Relaxed point defects in Ga3Te11Mo4 (P321)

Each is one defect in a periodic cell, named by the atoms that it adds and removes. Nearby atoms may have rearranged, and its site needn't be the most stable one. Unless it was free, the lattice is the bulk crystal's, which may come from another functional.

One interstitial Te atom (Ga18Mo24Te67, charge -2), loosely relaxed in r2SCAN+rVV10:
109
Lattice="10.6064 6.1236 0 0 12.2472 0 0 0 23.3683" pbc="T T T"
Ga 2.358 4.088 0.857
Ga 5.867 6.097 0.864
Ga 2.372 8.12 0.858
Ga 9.44 8.166 1.039
Ga 5.881 10.189 1.037
Ga 2.35 12.221 1.041
Ga 9.454 12.259 1.034
Ga 5.879 14.309 1.034
Ga 9.423 16.358 1.053
Te 1.227 2.096 2.229
Te 4.678 4.114 2.201
Te 1.226 6.11 2.201
Te 8.144 6.149 2.234
Te 4.7 8.125 2.202
Te 1.235 10.092 2.213
Te 8.258 10.214 2.273
Te 4.714 12.244 2.284
Te 8.241 14.295 2.276
Te 0.004 12.236 4.183
Te 1.798 1.041 6.534
Te 3.539 4.079 6.518
Te 7.076 4.086 6.508
Te 1.755 7.141 6.519
Te 5.301 7.151 6.519
Te 8.797 7.165 6.536
Te 0.002 10.164 6.541
Te 3.524 10.213 6.508
Te 7.055 10.2 6.516
Te 10.602 10.197 6.51
Te 5.3 13.285 6.523
Te 8.846 13.257 6.516
Mo 1.772 5.098 8.313
Mo 5.298 5.112 8.314
Mo 8.841 5.103 8.314
Mo 3.522 8.163 8.313
Mo 10.602 8.157 8.314
Mo 1.764 11.234 8.318
Mo 5.298 11.237 8.312
Mo 8.82 11.22 8.314
Mo 7.083 14.285 8.313
Mo 3.563 2.068 8.367
Mo 7.028 8.189 8.366
Mo 10.599 14.245 8.366
Te 1.767 1.026 10.117
Te 3.539 4.104 10.131
Te 7.068 4.083 10.105
Te 1.774 7.128 10.126
Te 5.278 7.143 10.127
Te 8.83 7.145 10.113
Te 3.531 10.209 10.107
Te 7.055 10.225 10.129
Te 10.599 10.205 10.104
Te 8.824 13.249 10.13
Te 5.32 13.271 10.124
Te 10.604 16.326 10.115
Te 1.778 5.087 13.476
Te 5.318 5.113 13.475
Te 3.524 8.167 13.477
Te 7.08 8.167 13.473
Te 10.599 8.162 13.479
Te 1.777 11.237 13.477
Te 5.315 11.216 13.484
Te 8.848 11.236 13.483
Te 3.542 14.28 13.474
Te 7.063 14.287 13.483
Te 10.605 14.288 13.475
Te 8.852 17.338 13.48
Mo 1.768 1.034 15.276
Mo 0.004 4.079 15.274
Mo 3.561 4.07 15.268
Mo 1.754 7.129 15.269
Mo 8.832 7.131 15.276
Mo 5.306 7.166 15.267
Mo 0.024 10.2 15.277
Mo 3.538 10.209 15.274
Mo 7.093 10.198 15.28
Mo 5.298 13.255 15.281
Mo 8.839 13.282 15.28
Mo 7.078 16.328 15.275
Te 1.793 5.074 17.048
Te 5.319 5.134 17.048
Te 3.506 8.16 17.049
Te 0.003 8.165 17.084
Te 7.076 8.162 17.085
Te 10.584 8.162 17.064
Te 1.783 11.249 17.067
Te 5.32 11.203 17.068
Te 8.855 11.246 17.068
Te 3.537 14.287 17.084
Te 7.05 14.288 17.069
Te 8.858 17.328 17.064
Te 4.743 4.011 20.561
Te 1.102 6.146 20.559
Te 4.766 8.227 20.575
Te 1.199 2.018 20.707
Te 8.261 6.148 20.706
Te 1.148 10.2 20.708
Te 8.252 10.199 20.748
Te 4.705 12.254 20.747
Te 8.256 14.29 20.748
Ga 2.391 4.159 21.814
Ga 5.819 6.119 21.821
Ga 2.402 8.105 21.818
Ga 9.455 8.164 21.984
Ga 5.891 10.201 21.98
Ga 2.343 12.226 21.986
Ga 9.449 12.25 21.977
Ga 5.878 14.306 21.976
Ga 9.413 16.35 21.994

One interstitial Te atom (Ga18Mo24Te67, charge +1, atomic moments summing to 0.7 μB), loosely relaxed in r2SCAN+rVV10:
109
Lattice="10.6064 6.1236 0 0 12.2472 0 0 0 23.3683" pbc="T T T"
Ga 2.18 12.197 0.888
Ga 9.301 8.123 1.008
Ga 5.974 9.973 1.014
Ga 5.989 14.448 0.983
Ga 2.356 4.088 1.077
Ga 5.842 6.061 1.095
Ga 2.336 8.143 1.076
Ga 9.396 12.215 1.089
Ga 9.418 16.292 1.063
Te 4.737 12.225 1.82
Te 1.074 2.019 2.192
Te 1.151 6.102 2.347
Te 8.207 6.076 2.325
Te 1.162 10.188 2.323
Te 4.689 4.032 2.396
Te 4.684 8.112 2.375
Te 8.236 10.166 2.373
Te 8.245 14.273 2.362
Te 3.239 12.905 4.185
Te 0.01 4.104 6.459
Te 3.564 4.081 6.477
Te 1.803 7.14 6.488
Te 5.327 7.132 6.474
Te 8.85 7.161 6.459
Te 0.027 10.21 6.471
Te 3.572 10.175 6.49
Te 7.082 10.211 6.487
Te 5.37 13.272 6.526
Te 8.873 13.28 6.471
Te 7.112 16.342 6.487
Te 1.795 1.036 6.652
Mo 1.787 5.084 8.278
Mo 5.321 5.103 8.28
Mo 8.882 5.135 8.275
Mo 0.021 8.172 8.273
Mo 3.576 8.153 8.292
Mo 7.092 8.156 8.272
Mo 10.561 8.218 8.294
Mo 1.803 11.167 8.299
Mo 5.311 11.226 8.292
Mo 8.864 11.248 8.271
Mo 3.62 14.331 8.317
Mo 7.141 14.306 8.305
Te 1.784 1.03 10.057
Te 0.009 4.107 10.096
Te 3.563 4.106 10.105
Te 7.112 4.107 10.08
Te 1.789 7.139 10.07
Te 5.335 7.139 10.087
Te 8.847 7.157 10.097
Te 0.016 10.202 10.09
Te 3.567 10.189 10.105
Te 7.096 10.207 10.069
Te 5.362 13.272 10.101
Te 8.884 13.272 10.095
Te 0.004 2.046 13.472
Te 1.788 5.099 13.476
Te 5.322 5.116 13.476
Te 0.015 8.168 13.475
Te 3.54 8.167 13.473
Te 7.083 8.171 13.474
Te 1.785 11.239 13.471
Te 5.325 11.222 13.475
Te 8.854 11.239 13.476
Te 3.55 14.292 13.47
Te 7.077 14.293 13.472
Te 8.861 17.346 13.474
Mo 1.779 1.038 15.266
Mo 0.014 4.087 15.266
Mo 3.562 4.08 15.271
Mo 1.773 7.138 15.271
Mo 8.84 7.139 15.267
Mo 5.313 7.163 15.27
Mo 0.029 10.206 15.27
Mo 3.549 10.21 15.264
Mo 7.098 10.206 15.274
Mo 5.307 13.264 15.268
Mo 8.848 13.285 15.269
Mo 7.087 16.334 15.265
Te 10.595 8.167 17.05
Te 1.791 5.089 17.059
Te 5.328 5.127 17.054
Te 0.011 8.167 17.073
Te 3.526 8.17 17.057
Te 7.082 8.168 17.077
Te 5.323 11.215 17.057
Te 1.792 11.252 17.053
Te 8.863 11.251 17.057
Te 3.546 14.291 17.074
Te 7.06 14.293 17.056
Te 8.863 17.337 17.055
Te 1.137 2.062 20.716
Te 4.658 4.074 20.719
Te 1.13 10.124 20.683
Te 8.219 10.189 20.72
Te 8.281 14.245 20.726
Te 1.15 6.107 20.795
Te 8.198 6.083 20.763
Te 4.696 8.114 20.751
Te 4.708 12.245 20.799
Ga 2.268 12.21 21.857
Ga 5.916 14.333 21.938
Ga 2.339 4.056 22.021
Ga 5.85 6.081 22.031
Ga 9.373 8.144 21.956
Ga 2.341 8.152 22.017
Ga 5.883 10.152 21.965
Ga 9.396 12.209 22.029
Ga 9.415 16.294 22

One interstitial Te atom (Ga18Mo24Te67, charge -1, atomic moments summing to 0.6 μB), relaxed in r2SCAN+rVV10:
109
Lattice="10.6064 6.1236 0 0 12.2472 0 0 0 23.3683" pbc="T T T"
Ga 2.421 4.153 0.93
Ga 2.41 8.032 0.908
Ga 5.902 6.094 0.983
Ga 2.401 12.213 1.044
Ga 9.446 8.172 1.086
Ga 5.894 10.187 1.109
Ga 9.459 12.247 1.109
Ga 5.894 14.282 1.113
Ga 9.419 16.317 1.057
Te 1.254 10.056 2.148
Te 1.269 2.105 2.2
Te 4.714 4.108 2.297
Te 1.232 6.096 2.307
Te 8.224 6.12 2.297
Te 4.709 8.114 2.282
Te 8.27 10.199 2.358
Te 4.714 12.228 2.371
Te 8.26 14.292 2.356
Te 0.252 12.259 4.192
Te 3.524 4.092 6.466
Te 7.055 4.091 6.465
Te 1.737 7.141 6.479
Te 5.281 7.158 6.468
Te 8.768 7.181 6.512
Te 3.501 10.223 6.451
Te 7.033 10.208 6.479
Te 10.582 10.204 6.465
Te 5.289 13.293 6.475
Te 8.825 13.259 6.466
Te 10.575 16.291 6.503
Te 1.777 1.074 6.554
Mo 3.568 2.092 8.324
Mo 1.753 5.094 8.271
Mo 5.274 5.121 8.269
Mo 8.814 5.113 8.273
Mo 3.512 8.175 8.263
Mo 7.003 8.187 8.316
Mo 10.558 8.189 8.292
Mo 1.746 11.222 8.272
Mo 5.27 11.247 8.266
Mo 8.811 11.232 8.271
Mo 10.57 14.249 8.312
Mo 7.066 14.285 8.269
Te 1.753 1.033 10.067
Te 3.526 4.115 10.098
Te 7.047 4.087 10.061
Te 1.757 7.136 10.072
Te 5.254 7.15 10.086
Te 8.8 7.15 10.085
Te 3.513 10.214 10.065
Te 7.033 10.233 10.077
Te 10.58 10.222 10.078
Te 5.308 13.274 10.086
Te 8.807 13.255 10.092
Te 10.583 16.327 10.071
Te 3.535 14.282 13.45
Te 1.771 5.09 13.457
Te 5.31 5.114 13.456
Te 3.519 8.167 13.456
Te 7.07 8.166 13.45
Te 10.593 8.163 13.456
Te 1.77 11.236 13.456
Te 5.308 11.217 13.46
Te 8.84 11.236 13.459
Te 7.058 14.288 13.459
Te 10.601 14.286 13.451
Te 8.844 17.339 13.458
Mo 1.762 1.033 15.256
Mo 3.553 4.072 15.251
Mo 7.071 4.083 15.256
Mo 1.753 7.133 15.253
Mo 8.827 7.133 15.255
Mo 5.298 7.163 15.253
Mo 0.014 10.199 15.256
Mo 3.531 10.208 15.255
Mo 7.084 10.199 15.258
Mo 10.603 10.203 15.254
Mo 5.292 13.258 15.258
Mo 8.833 13.281 15.258
Te 1.783 5.078 17.038
Te 5.31 5.127 17.041
Te 3.506 8.163 17.044
Te 10.582 8.163 17.05
Te 5.312 11.207 17.048
Te 8.849 17.331 17.049
Te 3.533 2.04 17.065
Te 7.069 8.164 17.065
Te 1.774 11.245 17.051
Te 8.846 11.243 17.05
Te 7.049 14.289 17.051
Te 10.604 14.287 17.066
Te 1.113 6.129 20.627
Te 4.773 4.026 20.67
Te 4.782 8.196 20.663
Te 1.205 2.04 20.778
Te 8.266 6.144 20.756
Te 1.178 10.187 20.772
Te 8.253 10.208 20.807
Te 4.746 12.248 20.768
Te 8.253 14.269 20.787
Ga 2.406 4.16 21.89
Ga 5.866 6.117 21.938
Ga 2.41 8.087 21.877
Ga 9.45 8.168 22.037
Ga 5.895 10.199 22.05
Ga 2.39 12.235 22.001
Ga 9.414 16.333 22.011
Ga 9.454 12.251 22.05
Ga 5.893 14.284 22.055

Ga in place of one Mo atom (Ga19Mo23Te66, charge +1), relaxed in r2SCAN+rVV10:
108
Lattice="10.6064 6.1236 0 0 12.2472 0 0 0 23.3683" pbc="T T T"
Ga 2.356 4.089 1.215
Ga 5.866 6.112 1.238
Ga 2.34 8.173 1.212
Ga 9.416 8.165 1.213
Ga 5.893 10.222 1.218
Ga 2.346 12.248 1.216
Ga 9.407 12.251 1.215
Ga 9.433 16.33 1.218
Ga 5.872 14.302 1.253
Te 1.166 2.055 2.461
Te 4.687 4.087 2.54
Te 1.16 6.12 2.462
Te 8.235 6.112 2.466
Te 4.697 8.182 2.46
Te 1.182 10.208 2.486
Te 8.253 10.206 2.478
Te 4.694 12.241 2.486
Te 8.24 14.3 2.482
Te 1.816 7.195 6.241
Te 1.533 0.939 6.258
Te 0.024 4.067 6.349
Te 7.088 4.102 6.33
Te 8.738 7.144 6.314
Te 5.292 7.181 6.273
Te 3.554 10.183 6.327
Te 7.09 10.213 6.327
Te 8.942 13.242 6.29
Te 5.519 13.3 6.286
Te 10.572 16.282 6.34
Te 3.556 4 6.793
Mo 8.816 5.114 8.14
Mo 0.059 8.083 8.145
Mo 3.538 8.102 8.145
Mo 10.414 8.142 8.139
Mo 7.006 8.178 8.147
Mo 1.723 11.121 8.12
Mo 5.357 11.178 8.12
Mo 8.869 11.259 8.135
Ga 3.505 13.259 8.054
Mo 7.292 14.309 8.137
Mo 5.481 5.321 8.175
Mo 1.642 5.364 8.156
Te 3.554 4.088 9.617
Te 1.592 0.992 9.939
Te 0.011 4.067 9.932
Te 3.553 10.21 9.923
Te 7.084 10.233 9.946
Te 5.446 13.324 9.921
Te 10.594 16.296 9.935
Te 8.74 7.139 9.969
Te 5.296 7.225 10.038
Te 8.929 13.248 9.986
Te 7.107 16.334 9.964
Te 1.8 7.213 10.057
Te 3.54 2.044 13.406
Te 1.787 5.09 13.412
Te 5.304 5.102 13.407
Te 0.006 8.165 13.42
Te 3.536 8.167 13.423
Te 7.077 8.168 13.417
Te 10.604 8.165 13.409
Te 1.777 11.229 13.41
Te 5.31 11.223 13.408
Te 8.846 11.231 13.414
Te 7.077 14.285 13.411
Te 8.853 17.346 13.415
Mo 1.771 1.026 15.205
Mo 0.008 4.081 15.207
Mo 3.552 4.077 15.216
Mo 1.769 7.133 15.211
Mo 5.309 7.147 15.209
Mo 8.84 7.14 15.211
Mo 0.019 10.203 15.214
Mo 3.543 10.211 15.212
Mo 7.083 10.206 15.212
Mo 5.305 13.261 15.206
Mo 8.845 13.274 15.214
Mo 7.078 16.328 15.203
Te 1.78 5.089 17.008
Te 5.319 5.111 17.007
Te 0.008 8.163 17.021
Te 3.53 8.164 17.007
Te 7.076 8.165 17.018
Te 10.6 8.164 17.006
Te 1.78 11.241 17.008
Te 5.317 11.22 17.009
Te 8.852 11.236 17.008
Te 3.541 14.283 17.016
Te 7.064 14.289 17.005
Te 8.85 17.338 17.006
Te 1.181 2.046 20.905
Te 4.704 4.073 20.899
Te 1.166 6.133 20.905
Te 8.232 6.13 20.918
Te 4.72 8.16 20.919
Te 1.168 10.205 20.897
Te 8.237 10.201 20.902
Te 4.709 12.266 20.918
Te 8.238 14.293 20.92
Ga 2.355 4.092 22.156
Ga 5.876 6.109 22.173
Ga 2.349 8.171 22.154
Ga 9.424 8.169 22.156
Ga 5.888 10.215 22.161
Ga 2.347 12.249 22.158
Ga 9.417 12.247 22.157
Ga 5.88 14.303 22.186
Ga 9.427 16.334 22.16

Ga in place of one Mo atom (Ga19Mo23Te66, charge -1, atomic moments summing to 1.8 μB), loosely relaxed in r2SCAN+rVV10:
108
Lattice="10.6064 6.1236 0 0 12.2472 0 0 0 23.3683" pbc="T T T"
Ga 2.359 4.097 1.216
Ga 5.866 6.112 1.225
Ga 2.345 8.174 1.221
Ga 9.419 8.169 1.213
Ga 5.886 10.217 1.223
Ga 2.339 12.253 1.215
Ga 9.412 12.259 1.22
Ga 5.87 14.305 1.236
Ga 9.427 16.327 1.221
Te 1.168 2.064 2.461
Te 4.697 4.087 2.519
Te 1.162 6.125 2.47
Te 8.233 6.116 2.458
Te 4.704 8.174 2.472
Te 1.178 10.212 2.485
Te 8.252 10.211 2.474
Te 4.69 12.246 2.474
Te 8.23 14.301 2.484
Te 1.505 0.882 6.143
Te 5.608 13.177 6.129
Te 1.815 7.137 6.334
Te 8.735 7.107 6.299
Te 7.111 10.141 6.318
Te 3.539 10.167 6.284
Te 8.974 13.195 6.286
Te 10.546 16.27 6.323
Te 0.078 4.053 6.407
Te 7.007 4.074 6.406
Te 5.266 7.093 6.35
Te 3.544 3.877 6.699
Ga 3.542 13.543 7.813
Mo 8.818 5.103 8.147
Mo 10.444 8.073 8.119
Mo 1.733 11.145 8.066
Mo 5.342 11.161 8.055
Mo 8.853 11.214 8.138
Mo 7.274 14.22 8.105
Mo 1.771 5.25 8.238
Mo 0.025 8.13 8.152
Mo 7.036 8.146 8.157
Mo 3.539 8.158 8.156
Mo 5.325 5.223 8.277
Te 1.72 1.045 9.835
Te 5.361 13.324 9.812
Te 0.017 4.029 9.92
Te 0.014 10.212 9.929
Te 7.056 10.221 9.922
Te 3.545 10.262 9.892
Te 7.089 16.275 9.947
Te 8.771 7.119 9.983
Te 1.778 7.236 10.031
Te 5.297 7.244 10.036
Te 8.913 13.218 9.983
Te 3.545 4.25 10.078
Te 0.002 2.047 13.414
Te 3.542 2.05 13.414
Te 1.776 5.108 13.412
Te 5.313 5.117 13.409
Te 0.006 8.178 13.423
Te 3.537 8.181 13.426
Te 7.079 8.178 13.424
Te 1.78 11.246 13.418
Te 5.312 11.237 13.416
Te 8.848 11.24 13.42
Te 7.071 14.293 13.414
Te 8.851 17.354 13.421
Mo 1.772 1.039 15.222
Mo 0.008 4.09 15.219
Mo 3.551 4.093 15.214
Mo 7.078 4.09 15.217
Mo 1.768 7.148 15.221
Mo 8.842 7.15 15.222
Mo 5.31 7.161 15.221
Mo 0.02 10.216 15.224
Mo 3.545 10.224 15.223
Mo 7.083 10.217 15.224
Mo 5.306 13.272 15.222
Mo 8.844 13.287 15.222
Te 3.542 2.057 17.025
Te 1.783 5.101 17.012
Te 5.316 5.123 17.011
Te 0.008 8.176 17.028
Te 3.53 8.176 17.013
Te 7.077 8.175 17.027
Te 10.6 8.175 17.015
Te 5.317 11.229 17.019
Te 8.853 11.248 17.014
Te 1.782 11.252 17.018
Te 7.065 14.299 17.014
Te 8.851 17.349 17.013
Te 1.177 2.053 20.9
Te 4.706 4.079 20.896
Te 1.164 6.14 20.901
Te 8.236 6.13 20.905
Te 4.715 8.169 20.91
Te 1.166 10.205 20.895
Te 8.238 10.207 20.9
Te 4.702 12.261 20.909
Te 8.244 14.295 20.907
Ga 2.354 4.099 22.158
Ga 5.88 6.122 22.167
Ga 2.35 8.174 22.163
Ga 9.421 8.171 22.157
Ga 5.887 10.217 22.165
Ga 2.34 12.254 22.159
Ga 9.416 12.255 22.162
Ga 5.883 14.298 22.174
Ga 9.425 16.336 22.164

Ga in place of one Mo atom (Ga19Mo23Te66, charge -3), relaxed in r2SCAN+rVV10:
108
Lattice="10.6064 6.1236 0 0 12.2472 0 0 0 23.3683" pbc="T T T"
Ga 2.355 4.072 1.245
Ga 5.879 6.113 1.237
Ga 2.35 8.166 1.231
Ga 9.442 8.158 1.237
Ga 5.893 10.216 1.241
Ga 2.367 12.249 1.243
Ga 9.425 12.25 1.236
Ga 5.885 14.29 1.242
Ga 9.43 16.326 1.236
Te 1.18 2.04 2.52
Te 4.712 4.078 2.516
Te 1.174 6.117 2.492
Te 8.24 6.114 2.485
Te 4.704 8.171 2.487
Te 1.184 10.207 2.496
Te 8.264 10.203 2.49
Te 4.716 12.246 2.519
Te 8.241 14.293 2.499
Te 8.79 7.121 6.302
Te 1.776 7.224 6.3
Te 5.311 7.191 6.305
Te 7.117 10.161 6.305
Te 8.91 13.221 6.3
Te 10.537 16.302 6.3
Te 0.035 4.057 6.37
Te 7.047 4.068 6.359
Te 3.528 4.203 6.377
Te 3.538 10.237 6.362
Te 1.668 13.189 6.377
Te 5.412 13.217 6.374
Mo 8.828 5.104 8.135
Mo 5.352 5.249 8.139
Mo 1.722 5.274 8.134
Mo 10.446 8.115 8.14
Mo 3.544 8.173 8.134
Mo 7.069 8.164 8.141
Mo 1.653 11.097 8.135
Mo 5.42 11.108 8.135
Mo 8.841 11.215 8.134
Ga 3.552 14.285 8.106
Mo 7.243 14.25 8.128
Mo 10.6 14.29 8.135
Te 0.033 4.062 9.895
Te 3.533 4.188 9.886
Te 3.537 10.238 9.9
Te 1.677 13.203 9.886
Te 5.389 13.223 9.875
Te 7.046 16.308 9.902
Te 8.784 7.112 9.979
Te 1.768 7.216 9.97
Te 5.302 7.2 9.974
Te 7.125 10.168 9.971
Te 8.9 13.23 9.968
Te 10.546 16.301 9.974
Te 1.775 5.098 13.394
Te 5.306 5.106 13.397
Te 0.003 8.163 13.408
Te 3.532 8.164 13.403
Te 7.074 8.163 13.409
Te 10.603 8.164 13.395
Te 1.773 11.232 13.397
Te 5.311 11.224 13.394
Te 8.843 11.23 13.401
Te 3.537 14.288 13.395
Te 7.066 14.284 13.394
Te 8.844 17.345 13.404
Mo 1.766 1.028 15.205
Mo 0.009 4.079 15.209
Mo 3.544 4.081 15.205
Mo 1.765 7.131 15.211
Mo 5.304 7.149 15.21
Mo 8.841 7.139 15.211
Mo 0.012 10.202 15.21
Mo 3.543 10.21 15.208
Mo 7.077 10.203 15.21
Mo 5.304 13.258 15.206
Mo 8.838 13.278 15.21
Mo 7.073 16.324 15.209
Te 1.779 5.088 17.004
Te 5.311 5.111 17
Te 0.004 8.163 17.015
Te 3.525 8.165 17
Te 7.074 8.163 17.014
Te 10.598 8.164 17.003
Te 1.778 11.24 16.999
Te 5.313 11.216 17.003
Te 8.849 11.237 17
Te 3.537 14.287 17.01
Te 7.058 14.286 17.003
Te 8.848 17.337 17
Te 1.189 2.052 20.898
Te 4.71 4.07 20.903
Te 1.171 6.126 20.911
Te 8.242 6.131 20.911
Te 4.721 8.169 20.909
Te 1.175 10.208 20.901
Te 8.245 10.206 20.907
Te 4.704 12.257 20.898
Te 8.251 14.295 20.904
Ga 2.362 4.086 22.181
Ga 5.884 6.12 22.174
Ga 2.354 8.169 22.169
Ga 9.436 8.168 22.172
Ga 5.89 10.219 22.175
Ga 2.352 12.257 22.177
Ga 9.42 12.255 22.173
Ga 5.891 14.283 22.177
Ga 9.431 16.334 22.173

Ga in place of one Mo atom (Ga19Mo23Te66, charge -2, atomic moments summing to 0.9 μB), loosely relaxed in r2SCAN+rVV10:
108
Lattice="10.6064 6.1236 0 0 12.2472 0 0 0 23.3683" pbc="T T T"
Ga 2.357 4.073 1.242
Ga 5.88 6.116 1.232
Ga 2.35 8.163 1.23
Ga 9.441 8.159 1.232
Ga 5.89 10.217 1.235
Ga 2.359 12.249 1.242
Ga 9.426 12.254 1.232
Ga 5.886 14.291 1.241
Ga 9.433 16.325 1.231
Te 1.176 2.041 2.513
Te 4.716 4.081 2.508
Te 1.173 6.114 2.489
Te 8.243 6.113 2.476
Te 4.707 8.171 2.48
Te 1.185 10.204 2.493
Te 8.26 10.203 2.478
Te 4.71 12.244 2.506
Te 8.244 14.295 2.494
Te 8.764 7.112 6.289
Te 5.308 7.2 6.307
Te 1.773 7.253 6.283
Te 7.125 10.168 6.304
Te 8.908 13.209 6.299
Te 10.527 16.298 6.303
Te 0.07 4.038 6.398
Te 3.533 4.22 6.376
Te 3.546 10.244 6.357
Te 1.659 13.174 6.375
Te 5.397 13.231 6.374
Te 7.039 16.309 6.353
Ga 3.536 2.046 8.104
Mo 8.809 5.102 8.135
Mo 1.761 5.334 8.135
Mo 5.357 5.254 8.14
Mo 10.42 8.053 8.142
Mo 3.537 8.186 8.135
Mo 7.069 8.174 8.144
Mo 1.653 11.088 8.135
Mo 5.425 11.115 8.136
Mo 8.849 11.21 8.136
Mo 7.242 14.246 8.13
Mo 10.592 14.281 8.137
Te 0.068 4.043 9.871
Te 3.538 4.205 9.889
Te 3.544 10.245 9.906
Te 1.67 13.19 9.888
Te 5.378 13.233 9.881
Te 7.04 16.302 9.909
Te 8.759 7.1 9.995
Te 1.767 7.244 9.991
Te 5.299 7.208 9.974
Te 7.132 10.175 9.977
Te 8.898 13.221 9.973
Te 10.536 16.298 9.971
Te 1.775 5.098 13.397
Te 5.307 5.105 13.398
Te 0.002 8.164 13.407
Te 3.534 8.164 13.405
Te 7.073 8.163 13.407
Te 10.604 8.164 13.398
Te 1.773 11.231 13.398
Te 5.311 11.224 13.397
Te 8.846 11.228 13.405
Te 3.537 14.287 13.397
Te 7.067 14.284 13.397
Te 8.845 17.344 13.406
Mo 1.766 1.025 15.205
Mo 0.009 4.079 15.208
Mo 3.547 4.082 15.205
Mo 1.766 7.134 15.209
Mo 5.306 7.147 15.21
Mo 8.84 7.139 15.21
Mo 0.015 10.202 15.21
Mo 3.541 10.208 15.207
Mo 7.08 10.202 15.21
Mo 5.305 13.259 15.205
Mo 8.839 13.276 15.209
Mo 7.072 16.325 15.207
Te 1.78 5.089 17.001
Te 5.313 5.11 17.001
Te 0.004 8.163 17.014
Te 3.527 8.164 16.999
Te 7.075 8.163 17.014
Te 10.599 8.163 17.002
Te 1.78 11.238 17.001
Te 5.313 11.216 17.001
Te 8.849 11.236 17
Te 3.538 14.287 17.008
Te 7.059 14.286 17.001
Te 8.848 17.337 17
Te 1.188 2.046 20.908
Te 4.712 4.073 20.908
Te 1.173 6.126 20.909
Te 8.245 6.128 20.913
Te 4.721 8.168 20.912
Te 1.178 10.204 20.908
Te 8.247 10.202 20.912
Te 4.706 12.254 20.908
Te 8.252 14.29 20.907
Ga 2.362 4.087 22.181
Ga 5.886 6.121 22.174
Ga 2.355 8.165 22.171
Ga 9.435 8.165 22.173
Ga 5.891 10.216 22.176
Ga 2.352 12.253 22.181
Ga 9.424 12.252 22.173
Ga 5.892 14.285 22.18
Ga 9.432 16.331 22.172

Ga in place of one Te atom (Ga19Mo24Te65, charge +1), loosely relaxed in r2SCAN+rVV10:
108
Lattice="10.6064 6.1236 0 0 12.2472 0 0 0 23.3683" pbc="T T T"
Ga 2.351 4.087 1.218
Ga 5.893 6.135 1.213
Ga 2.359 8.163 1.216
Ga 9.431 8.167 1.221
Ga 5.891 10.213 1.215
Ga 2.357 12.256 1.214
Ga 9.422 12.257 1.216
Ga 5.895 14.283 1.211
Ga 9.427 16.34 1.215
Te 1.178 2.046 2.486
Te 4.723 4.083 2.458
Te 1.17 6.123 2.477
Te 8.244 6.123 2.478
Te 4.711 8.175 2.476
Te 1.187 10.209 2.466
Te 8.253 10.211 2.474
Te 4.709 12.245 2.477
Te 8.245 14.302 2.474
Te 3.527 4.1 6.302
Te 3.554 10.145 6.311
Te 10.59 10.219 6.305
Te 10.554 16.273 6.323
Te 1.771 7.127 6.439
Te 5.327 7.106 6.379
Te 8.872 7.16 6.391
Te 7.046 10.198 6.428
Te 8.809 13.239 6.384
Te 5.271 13.292 6.395
Te 7.068 16.313 6.433
Te 1.776 13.221 6.464
Mo 1.758 11.033 8.144
Mo 0.033 2.174 8.158
Mo 3.506 2.193 8.172
Mo 1.763 4.981 8.174
Mo 5.241 5.086 8.199
Mo 7.074 8.117 8.189
Mo 3.595 8.163 8.182
Mo 5.214 11.222 8.186
Mo 8.876 11.215 8.195
Mo 7.055 14.239 8.204
Mo 10.547 14.288 8.189
Mo 8.896 17.348 8.193
Ga 1.783 13.077 9.577
Te 1.768 7.108 9.926
Te 7.042 10.201 9.949
Te 0.019 4.078 10.041
Te 5.321 7.125 10.006
Te 8.916 7.159 9.967
Te 3.517 10.173 10.018
Te 8.823 13.243 10.011
Te 5.211 13.278 9.97
Te 7.075 16.328 9.964
Te 10.605 16.298 10.019
Te 3.496 4.092 10.056
Te 0.009 2.038 13.408
Te 3.522 2.037 13.406
Te 1.771 5.102 13.409
Te 5.304 5.107 13.406
Te 0.002 8.166 13.403
Te 3.53 8.165 13.404
Te 7.073 8.166 13.403
Te 5.308 11.226 13.403
Te 8.841 11.229 13.406
Te 1.771 11.258 13.403
Te 7.063 14.289 13.402
Te 8.844 17.35 13.402
Mo 1.766 1.035 15.221
Mo 0.002 4.082 15.201
Mo 3.543 4.078 15.202
Mo 7.074 4.085 15.195
Mo 1.764 7.142 15.203
Mo 8.838 7.142 15.2
Mo 5.303 7.154 15.2
Mo 0.013 10.21 15.195
Mo 3.535 10.211 15.193
Mo 7.079 10.204 15.201
Mo 5.294 13.266 15.199
Mo 8.837 13.277 15.196
Te 3.542 2.047 17.017
Te 1.776 5.097 16.999
Te 5.312 5.116 16.996
Te 3.525 8.17 16.996
Te 7.072 8.167 17.007
Te 10.589 8.171 17.007
Te 1.776 11.235 17.001
Te 5.309 11.218 16.995
Te 8.843 11.241 16.998
Te 7.059 14.291 16.995
Te 10.604 14.294 17.005
Te 8.847 17.341 16.993
Te 1.186 2.047 20.893
Te 4.707 4.082 20.906
Te 1.171 6.133 20.901
Te 8.247 6.138 20.901
Te 4.721 8.172 20.898
Te 1.175 10.204 20.908
Te 8.246 10.203 20.904
Te 4.708 12.257 20.895
Te 8.256 14.295 20.896
Ga 2.351 4.09 22.157
Ga 5.89 6.131 22.154
Ga 2.362 8.166 22.156
Ga 9.436 8.17 22.159
Ga 5.89 10.216 22.155
Ga 2.355 12.256 22.154
Ga 9.422 12.255 22.156
Ga 5.895 14.29 22.151
Ga 9.425 16.34 22.156
